Relaxed structures from a DFT study of N(CH3)2 adsorbed on Hf/N-terminated HfN(100)

They can include metastable forms and reference structures, such as a clean host or a free molecule. Learned potentials proposed many of the starting structures, and made any amorphous part.

A slab (C2H6Hf40N41), relaxed in rev-vdW-DF2 with the first 40 atoms held:
89
Lattice="10.1277 0 0 0 10.1277 0 0 0 25" pbc="T T F"
N 0.01 0 6
Hf 5.074 0 6
N 3.048 1.013 6
Hf 8.112 1.013 6
Hf 1.023 2.026 6
N 6.087 2.026 6
Hf 4.061 3.038 6
N 9.125 3.038 6
N 2.035 4.051 6
Hf 7.099 4.051 6
Hf 0.01 5.064 6
N 5.074 5.064 6
Hf 3.048 6.077 6
N 8.112 6.077 6
N 1.023 7.089 6
Hf 6.087 7.089 6
N 4.061 8.102 6
Hf 9.125 8.102 6
Hf 2.035 9.115 6
N 7.099 9.115 6
Hf 0.01 0 8.265
N 5.074 0 8.265
Hf 3.048 1.013 8.265
N 8.112 1.013 8.265
N 1.023 2.026 8.265
Hf 6.087 2.026 8.265
N 4.061 3.038 8.265
Hf 9.125 3.038 8.265
Hf 2.035 4.051 8.265
N 7.099 4.051 8.265
N 0.01 5.064 8.265
Hf 5.074 5.064 8.265
N 3.048 6.077 8.265
Hf 8.112 6.077 8.265
Hf 1.023 7.089 8.265
N 6.087 7.089 8.265
Hf 4.061 8.102 8.265
N 9.125 8.102 8.265
N 2.035 9.115 8.265
Hf 7.099 9.115 8.265
Hf 5.049 0.011 10.527
Hf 8.112 1.013 10.53
Hf 1.047 2.015 10.527
Hf 4.046 3.015 10.527
Hf 7.096 4.053 10.53
Hf 0.008 5.061 10.529
Hf 3.048 6.077 10.53
N 8.112 6.077 10.547
Hf 6.089 7.092 10.529
Hf 9.129 8.1 10.53
Hf 2.051 9.138 10.527
N 0.013 0.001 10.559
N 3.048 1.013 10.583
N 6.084 2.025 10.559
N 9.132 3.033 10.559
N 2.035 4.05 10.554
N 5.069 5.056 10.558
N 1.028 7.098 10.558
N 4.061 8.104 10.554
N 7.092 9.12 10.559
Hf 6.096 2.028 12.711
Hf 9.119 3.043 12.709
Hf 2.031 4.064 12.706
Hf 5.078 5.069 12.708
Hf 8.112 6.077 12.711
Hf 1.018 7.085 12.708
Hf 4.065 8.089 12.706
Hf 7.105 9.111 12.709
Hf 0 10.125 12.711
N 1.016 2.032 12.811
N 4.064 3.047 12.811
N 2.031 9.107 12.811
N 5.08 10.12 12.811
N 8.112 1.013 12.854
N 7.095 4.051 12.856
N 0.008 5.06 12.856
N 3.048 6.077 12.854
N 6.088 7.093 12.855
N 9.129 8.102 12.856
Hf 3.049 1.013 13.003
N 3.047 1.014 15.094
H 2.391 3.011 15.297
H 3.763 9.165 15.297
C 2.635 2.128 15.917
C 3.404 10.009 15.917
H 1.73 1.899 16.521
H 2.545 9.629 16.513
H 4.219 0.121 16.633
H 3.431 2.444 16.626

A slab (C2H6Hf40N41), relaxed in rev-vdW-DF2 with the first 40 atoms held:
89
Lattice="10.1277 0 0 0 10.1277 0 0 0 25" pbc="T T F"
N 0.01 0 6
Hf 5.074 0 6
N 3.048 1.013 6
Hf 8.112 1.013 6
Hf 1.023 2.026 6
N 6.087 2.026 6
Hf 4.061 3.038 6
N 9.125 3.038 6
N 2.035 4.051 6
Hf 7.099 4.051 6
Hf 0.01 5.064 6
N 5.074 5.064 6
Hf 3.048 6.077 6
N 8.112 6.077 6
N 1.023 7.089 6
Hf 6.087 7.089 6
N 4.061 8.102 6
Hf 9.125 8.102 6
Hf 2.035 9.115 6
N 7.099 9.115 6
Hf 0.01 0 8.265
N 5.074 0 8.265
Hf 3.048 1.013 8.265
N 8.112 1.013 8.265
N 1.023 2.026 8.265
Hf 6.087 2.026 8.265
N 4.061 3.038 8.265
Hf 9.125 3.038 8.265
Hf 2.035 4.051 8.265
N 7.099 4.051 8.265
N 0.01 5.064 8.265
Hf 5.074 5.064 8.265
N 3.048 6.077 8.265
Hf 8.112 6.077 8.265
Hf 1.023 7.089 8.265
N 6.087 7.089 8.265
Hf 4.061 8.102 8.265
N 9.125 8.102 8.265
N 2.035 9.115 8.265
Hf 7.099 9.115 8.265
Hf 5.063 0 10.532
N 3.045 1.009 10.548
Hf 8.104 1.016 10.521
Hf 1.031 2.022 10.521
N 6.09 2.029 10.548
Hf 4.072 3.038 10.532
Hf 7.105 4.069 10.542
Hf 0.006 5.082 10.503
Hf 3.039 6.087 10.541
Hf 6.097 7.079 10.541
Hf 9.129 8.084 10.503
Hf 2.03 9.097 10.542
N 9.131 3.045 10.553
N 2.034 4.054 10.554
N 5.072 5.067 10.568
N 8.117 6.08 10.609
N 1.018 7.086 10.608
N 4.063 8.1 10.567
N 7.102 9.112 10.554
N 0.004 10.121 10.553
Hf 0.013 0.014 12.695
Hf 3.051 1.011 12.708
Hf 6.084 2.028 12.708
Hf 9.122 3.025 12.695
Hf 2.051 4.036 12.697
N 0.034 4.995 12.697
Hf 5.09 5.066 12.728
Hf 4.045 8.101 12.728
N 9.101 8.171 12.696
Hf 7.084 9.131 12.697
N 8.11 1.014 12.849
N 1.025 2.025 12.849
N 4.068 3.04 12.858
N 7.118 4.062 12.87
N 3.035 6.071 12.867
Hf 8.181 6.101 12.875
Hf 0.955 7.066 12.874
N 6.1 7.095 12.867
N 2.017 9.104 12.869
N 5.067 10.126 12.858
N 9.635 6.585 14.763
H 0.174 4.589 15.074
H 8.97 8.582 15.072
C 10.007 5.477 15.654
C 9.268 7.695 15.653
H 9.167 5.184 16.318
H 0.729 5.748 16.314
H 8.421 7.426 16.318
H 10.11 7.99 16.313

A slab (C2H6Hf40N41), relaxed in rev-vdW-DF2 with the first 40 atoms held:
89
Lattice="10.1277 0 0 0 10.1277 0 0 0 25" pbc="T T F"
N 0.01 0 6
Hf 5.074 0 6
N 3.048 1.013 6
Hf 8.112 1.013 6
Hf 1.023 2.026 6
N 6.087 2.026 6
Hf 4.061 3.038 6
N 9.125 3.038 6
N 2.035 4.051 6
Hf 7.099 4.051 6
Hf 0.01 5.064 6
N 5.074 5.064 6
Hf 3.048 6.077 6
N 8.112 6.077 6
N 1.023 7.089 6
Hf 6.087 7.089 6
N 4.061 8.102 6
Hf 9.125 8.102 6
Hf 2.035 9.115 6
N 7.099 9.115 6
Hf 0.01 0 8.265
N 5.074 0 8.265
Hf 3.048 1.013 8.265
N 8.112 1.013 8.265
N 1.023 2.026 8.265
Hf 6.087 2.026 8.265
N 4.061 3.038 8.265
Hf 9.125 3.038 8.265
Hf 2.035 4.051 8.265
N 7.099 4.051 8.265
N 0.01 5.064 8.265
Hf 5.074 5.064 8.265
N 3.048 6.077 8.265
Hf 8.112 6.077 8.265
Hf 1.023 7.089 8.265
N 6.087 7.089 8.265
Hf 4.061 8.102 8.265
N 9.125 8.102 8.265
N 2.035 9.115 8.265
Hf 7.099 9.115 8.265
Hf 5.086 0.024 10.519
Hf 8.091 1.026 10.532
Hf 1.025 2.025 10.533
Hf 4.082 3.026 10.532
Hf 7.09 4.033 10.527
Hf 0.009 5.066 10.529
Hf 3.047 6.072 10.526
N 1.023 7.09 10.549
Hf 6.091 7.092 10.53
Hf 9.126 8.107 10.531
Hf 2.038 9.116 10.532
N 0.002 0.005 10.556
N 3.053 1.013 10.556
N 6.087 2.026 10.581
N 9.124 3.038 10.558
N 2.044 4.047 10.556
N 5.075 5.063 10.559
N 8.11 6.071 10.559
N 4.066 8.111 10.559
N 7.098 9.12 10.557
Hf 3.038 1.006 12.718
Hf 9.139 3.047 12.711
Hf 2.034 4.055 12.707
Hf 5.074 5.079 12.71
Hf 8.118 6.082 12.71
Hf 1.024 7.091 12.711
Hf 4.056 8.099 12.705
Hf 7.1 9.102 12.718
Hf 0.015 10.126 12.707
N 8.116 1.014 12.819
N 4.063 3.045 12.821
N 7.107 4.061 12.824
N 5.064 10.11 12.767
N 1.024 2.029 12.859
N 0.009 5.067 12.855
N 3.048 6.075 12.852
N 6.086 7.09 12.853
N 9.128 8.108 12.859
N 2.04 9.114 12.855
Hf 6.089 2.03 12.954
N 5.901 1.653 15.055
H 3.942 0.785 15.266
H 6.422 9.703 15.268
H 7.777 0.756 15.404
H 4.04 2.582 15.398
C 6.712 0.613 15.636
C 4.58 1.653 15.633
H 6.604 0.556 16.738
H 4.6 1.536 16.735
